Relaxed structures: I4/mmm La2O2Te(103) on Pm-3m TlCl(110)

4 cells of La2O2Te(103) on 7 of TlCl(110), with [3-1-1] along [1-1-2]; the film is strained by +1.5% and −4.9% in the plane and +1.1% along its normal. The learned potential PET-MAD placed the film on the substrate, for up to three pairs of terminations. DFT then relaxed up to 6 Å on each side of the interface, with the rest of the substrate held and the rest of the film rigid, and the same atoms of each slab alone.

The interface (49 Cl, 56 La, 56 O, 28 Te and 49 Tl atoms), relaxed in r2SCAN+rVV10:
238
Lattice="-7.5924 5.3686 0 -11.3886 -10.7372 0 0 0 51.84" pbc="T T F"
Tl -15.196 -5.371 6.786
Tl -11.399 -5.371 6.786
Tl -7.603 -5.371 6.786
Tl -11.399 -0.002 6.786
Tl -7.603 -0.002 6.786
Tl -3.807 -0.002 6.786
Tl -0.011 -0.002 6.786
Cl -13.296 -8.048 6.854
Cl -9.5 -8.048 6.854
Cl -13.296 -2.679 6.854
Cl -9.5 -2.679 6.854
Cl -5.704 -2.679 6.854
Cl -9.5 2.689 6.854
Cl -5.704 2.689 6.854
Cl -17.085 -5.368 9.413
Cl -13.289 -5.368 9.413
Cl -9.493 -5.368 9.413
Cl -5.697 -5.368 9.413
Cl -9.493 0 9.413
Cl -5.697 0 9.413
Cl -1.9 0 9.413
Tl -15.181 -8.053 9.469
Tl -11.385 -8.053 9.469
Tl -15.181 -2.684 9.469
Tl -11.385 -2.684 9.469
Tl -7.589 -2.684 9.469
Tl -3.793 -2.684 9.469
Tl -7.589 2.684 9.469
Cl -13.287 -8.053 12.22
Cl -9.491 -8.053 12.22
Tl -15.185 -5.369 12.22
Tl -11.389 -5.369 12.22
Tl -7.592 -5.369 12.22
Cl -13.287 -2.684 12.22
Cl -9.491 -2.684 12.22
Cl -5.694 -2.684 12.22
Tl -11.389 0 12.22
Tl -7.592 0 12.22
Tl -3.796 0 12.22
Tl 0 0 12.22
Cl -9.491 2.684 12.22
Cl -5.694 2.684 12.22
Tl -11.389 -8.053 14.904
Cl -17.083 -5.369 14.904
Cl -13.287 -5.369 14.904
Cl -9.491 -5.369 14.904
Cl -5.694 -5.369 14.904
Tl -15.185 -2.684 14.904
Tl -11.389 -2.684 14.904
Tl -7.592 -2.684 14.904
Tl -3.796 -2.684 14.904
Cl -9.491 0 14.904
Cl -5.694 0 14.904
Cl -1.898 0 14.904
Tl -7.592 2.684 14.904
Tl -3.796 2.684 14.904
Cl -13.287 -8.053 17.588
Cl -9.491 -8.053 17.588
Tl -15.185 -5.369 17.588
Tl -11.389 -5.369 17.588
Tl -7.592 -5.369 17.588
Cl -13.287 -2.684 17.588
Cl -9.491 -2.684 17.588
Cl -5.694 -2.684 17.588
Tl -11.389 0 17.588
Tl -7.592 0 17.588
Tl -3.796 0 17.588
Tl 0 0 17.588
Cl -9.491 2.684 17.588
Cl -5.694 2.684 17.588
Tl -7.641 -2.788 20.126
Tl -3.687 -2.645 20.135
Tl -11.351 -8.133 20.216
Cl -17.065 -5.346 20.176
Tl -15.093 -2.572 20.163
Cl -9.479 -0.023 20.183
Cl -5.629 -0.03 20.248
Tl -3.84 2.548 20.169
Cl -9.551 -5.34 20.29
Cl -13.205 0.028 20.281
Cl -1.919 0.035 20.377
Cl -13.32 -5.366 20.517
Tl -7.653 2.836 20.456
Tl -11.277 -2.16 21.194
Cl -9.55 -8.062 22.725
Tl -15.445 -5.391 22.682
Tl -11.418 -5.454 22.848
Tl -7.739 0.011 22.817
Cl -6.05 3.058 23.04
Tl -7.507 -5.87 23.121
Cl -13.662 -8.061 23.185
Tl -4.92 -3.218 23.2
Cl -8.481 -2.947 23.156
Cl -9.487 2.602 23.221
Tl -11.766 -10.339 23.441
Tl -4.134 0.5 23.4
Cl -13.464 -3.042 23.699
Cl -10.973 -0.374 23.68
O -7.729 -0.425 25.396
O -13.39 -5.864 25.549
O -10.648 -3.295 25.598
O -4.822 1.981 25.601
La -8.617 -2.493 26.093
La -12.193 -1.572 26.111
La -9.398 1.202 26.058
La -6.428 3.755 26.127
La -14.977 -4.182 26.157
Te -2.311 -0.635 26.217
Te -10.796 -8.823 26.27
La -14.178 -7.885 26.257
Te -8.035 -6.046 26.29
Te -5.206 -3.329 26.254
La -11.409 -5.215 26.463
La -5.763 0.123 26.495
O -15.807 -6.245 26.93
O -10.123 -0.829 26.931
O -7.315 1.831 26.989
O -12.979 -3.547 27.093
O -9.73 1.584 28.412
O -6.839 4.21 28.441
O -15.385 -3.828 28.476
O -12.551 -1.107 28.458
La -6.542 -4.803 29.141
La -0.82 0.555 29.131
La -9.367 -7.516 29.156
La -3.68 -2.117 29.155
Te -7.115 -1.291 29.239
Te -12.785 -6.68 29.251
La -16.189 -5.835 29.321
Te -9.936 -3.951 29.272
La -10.502 -0.441 29.291
Te -4.25 1.412 29.269
La -7.677 2.231 29.34
La -13.337 -3.119 29.382
O -10.15 -9.539 30.038
O -7.315 -6.826 30.037
O -4.468 -4.133 30.02
O -1.618 -1.466 30.028
O -12.592 -9.774 31.494
O -9.745 -7.09 31.494
O -6.898 -4.405 31.494
O -4.051 -1.721 31.494
La -14.151 -8.078 32.184
La -11.303 -5.394 32.184
La -8.456 -2.71 32.184
La -5.609 -0.025 32.184
Te -14.719 -4.562 32.272
Te -11.872 -1.878 32.272
Te -9.024 0.807 32.272
Te -6.177 3.491 32.272
La -10.541 -9.104 32.364
La -7.694 -6.42 32.364
La -4.847 -3.735 32.364
La -2 -1.051 32.364
O -12.104 -7.411 33.053
O -9.257 -4.727 33.053
O -6.41 -2.043 33.053
O -3.563 0.642 33.053
O -14.53 -7.666 34.519
O -11.683 -4.981 34.519
O -8.836 -2.297 34.519
O -5.989 0.387 34.519
La -16.089 -5.97 35.209
La -13.241 -3.286 35.209
La -10.394 -0.601 35.209
La -7.547 2.083 35.209
Te -9.064 -7.822 35.297
Te -6.217 -5.138 35.297
Te -3.37 -2.454 35.297
Te -0.523 0.231 35.297
La -12.479 -6.996 35.389
La -9.632 -4.311 35.389
La -6.785 -1.627 35.389
La -3.938 1.057 35.389
O -14.042 -5.303 36.078
O -11.195 -2.619 36.078
O -8.348 0.066 36.078
O -5.501 2.75 36.078
O -16.468 -5.557 37.544
O -13.621 -2.873 37.544
O -10.774 -0.189 37.544
O -7.927 2.495 37.544
La -10.434 -9.23 38.234
La -7.587 -6.546 38.234
La -4.74 -3.862 38.234
La -1.893 -1.177 38.234
Te -13.85 -8.398 38.322
Te -11.002 -5.714 38.322
Te -8.155 -3.03 38.322
Te -5.308 -0.345 38.322
La -14.417 -4.888 38.414
La -11.57 -2.203 38.414
La -8.723 0.481 38.414
La -5.876 3.166 38.414
O -15.98 -3.195 39.103
O -13.133 -0.511 39.103
O -10.286 2.174 39.103
O -7.439 4.858 39.103
O -10.807 -8.83 40.551
O -7.96 -6.145 40.551
O -5.113 -3.461 40.551
O -2.265 -0.777 40.551
La -12.36 -7.157 41.178
La -9.513 -4.473 41.178
La -6.666 -1.788 41.178
La -3.819 0.896 41.178
Te -15.768 -6.329 41.354
Te -12.921 -3.645 41.354
Te -10.074 -0.961 41.354
Te -7.226 1.724 41.354
La -8.732 -8.181 41.453
La -5.885 -5.497 41.453
La -3.038 -2.812 41.453
La -0.191 -0.128 41.453
O -13.171 -9.155 42.079
O -10.324 -6.471 42.079
O -7.477 -3.787 42.079
O -4.629 -1.103 42.079
O -12.704 -6.789 43.543
O -9.857 -4.104 43.543
O -7.01 -1.42 43.543
O -4.163 1.264 43.543
La -13.483 -8.817 44.342
La -10.636 -6.133 44.342
La -14.256 -5.127 44.272
Te -17.695 -4.222 44.332
La -7.788 -3.448 44.342
La -11.409 -2.442 44.272
Te -14.847 -1.537 44.332
La -4.941 -0.764 44.342
La -8.562 0.242 44.272
Te -12 1.147 44.332
La -5.715 2.926 44.272
Te -9.153 3.831 44.332
O -15.061 -7.131 45.044
O -12.214 -4.447 45.044
O -9.367 -1.763 45.044
O -6.52 0.921 45.044

The strained slab of I4/mmm La2O2Te(103) alone (56 La, 56 O and 28 Te atoms), relaxed in r2SCAN+rVV10:
140
Lattice="-7.5924 5.3686 0 -11.3886 -10.7372 0 0 0 33.6" pbc="T T F"
O -13.472 -5.852 7.006
O -10.625 -3.168 7.006
O -7.778 -0.483 7.006
O -4.931 2.201 7.006
Te -10.822 -8.78 7.749
Te -7.975 -6.095 7.749
La -15.043 -4.175 7.741
Te -5.128 -3.411 7.749
La -12.196 -1.49 7.741
Te -2.281 -0.727 7.749
La -9.349 1.194 7.741
La -6.501 3.878 7.741
La -14.264 -7.865 7.782
La -11.417 -5.18 7.782
La -8.57 -2.496 7.782
La -5.723 0.188 7.783
O -15.816 -6.208 8.529
O -12.969 -3.524 8.528
O -10.122 -0.839 8.528
O -7.275 1.845 8.529
O -15.359 -3.831 10.007
O -12.512 -1.146 10.006
O -9.665 1.538 10.007
O -6.818 4.222 10.007
La -9.358 -7.492 10.639
La -6.51 -4.808 10.639
La -3.663 -2.124 10.639
La -0.816 0.561 10.639
Te -12.765 -6.651 10.727
Te -9.919 -3.967 10.727
Te -7.071 -1.282 10.727
Te -4.224 1.402 10.727
La -16.165 -5.831 10.898
La -13.318 -3.147 10.898
La -10.471 -0.463 10.898
La -7.623 2.222 10.898
O -10.13 -9.527 11.547
O -7.283 -6.843 11.547
O -4.436 -4.159 11.547
O -1.588 -1.474 11.547
O -12.56 -9.785 12.998
O -9.713 -7.101 12.998
O -6.866 -4.417 12.998
O -4.019 -1.732 12.998
La -14.119 -8.089 13.688
La -11.271 -5.405 13.688
La -8.424 -2.721 13.688
La -5.577 -0.036 13.688
Te -14.687 -4.573 13.776
Te -11.84 -1.889 13.776
Te -8.992 0.796 13.776
Te -6.145 3.48 13.776
La -10.509 -9.115 13.868
La -7.662 -6.431 13.868
La -4.815 -3.747 13.868
La -1.968 -1.062 13.868
O -12.072 -7.423 14.557
O -9.225 -4.738 14.557
O -6.378 -2.054 14.557
O -3.531 0.63 14.557
O -14.498 -7.677 16.023
O -11.651 -4.993 16.023
O -8.804 -2.308 16.023
O -5.957 0.376 16.023
La -16.057 -5.981 16.713
La -13.21 -3.297 16.713
La -10.362 -0.613 16.713
La -7.515 2.072 16.713
Te -9.032 -7.833 16.801
Te -6.185 -5.149 16.801
Te -3.338 -2.465 16.801
Te -0.491 0.22 16.801
La -12.447 -7.007 16.893
La -9.6 -4.323 16.893
La -6.753 -1.638 16.893
La -3.906 1.046 16.893
O -14.01 -5.314 17.582
O -11.163 -2.63 17.582
O -8.316 0.054 17.582
O -5.469 2.739 17.582
O -16.436 -5.569 19.048
O -13.589 -2.884 19.048
O -10.742 -0.2 19.048
O -7.895 2.484 19.048
La -10.402 -9.242 19.738
La -7.555 -6.557 19.738
La -4.708 -3.873 19.738
La -1.861 -1.189 19.738
Te -13.818 -8.409 19.826
Te -10.97 -5.725 19.826
Te -8.123 -3.041 19.826
Te -5.276 -0.356 19.826
La -14.385 -4.899 19.918
La -11.538 -2.214 19.918
La -8.691 0.47 19.918
La -5.844 3.154 19.918
O -15.948 -3.206 20.607
O -13.101 -0.522 20.607
O -10.254 2.163 20.607
O -7.407 4.847 20.607
O -10.775 -8.841 22.055
O -7.928 -6.156 22.055
O -5.081 -3.472 22.055
O -2.234 -0.788 22.055
La -12.328 -7.168 22.682
La -9.481 -4.484 22.682
La -6.634 -1.8 22.682
La -3.787 0.885 22.682
Te -15.736 -6.341 22.858
Te -12.889 -3.656 22.858
Te -10.042 -0.972 22.858
Te -7.195 1.712 22.858
La -8.7 -8.192 22.957
La -5.853 -5.508 22.957
La -3.006 -2.824 22.957
La -0.159 -0.139 22.957
O -13.139 -9.167 23.583
O -10.292 -6.482 23.583
O -7.445 -3.798 23.583
O -4.597 -1.114 23.583
O -12.672 -6.8 25.047
O -9.825 -4.115 25.047
O -6.978 -1.431 25.047
O -4.131 1.253 25.047
La -13.451 -8.828 25.846
La -10.604 -6.144 25.846
La -14.224 -5.138 25.776
Te -17.663 -4.233 25.836
La -7.757 -3.459 25.846
La -11.377 -2.453 25.776
Te -14.815 -1.549 25.836
La -4.91 -0.775 25.846
La -8.53 0.231 25.776
Te -11.968 1.136 25.836
La -5.683 2.915 25.776
Te -9.121 3.82 25.836
O -15.029 -7.143 26.548
O -12.182 -4.458 26.548
O -9.335 -1.774 26.548
O -6.488 0.91 26.548
